Relaxed crystal structures

TaNb4W4 (I4/mmm), relaxed in r2SCAN:
{"group": "I4/mmm", "cell": {"a": 9.736, "c": 3.216}, "sites": [["Ta", "2a", 0, 0, 0], ["Nb", "8i", 0.3274, 0, 0], ["W", "8h", 0.3313, 0.3313, 0]]}

Ti2NbO6 (Cmmm), relaxed in r2SCAN:
{"group": "Cmmm", "cell": {"a": 6.58, "b": 6.666, "c": 8.975}, "sites": [["Ti", "2a", 0, 0, 0], ["Nb", "4k", 0, 0, 0.3257], ["Ti", "2c", 0.5, 0, 0.5], ["Ti", "4l", 0, 0.5, 0.1623], ["O", "4g", 0.3047, 0, 0], ["O", "8o", 0.3055, 0, 0.3341], ["O", "4j", 0, 0.198, 0.5], ["O", "8n", 0, 0.2024, 0.1685]]}
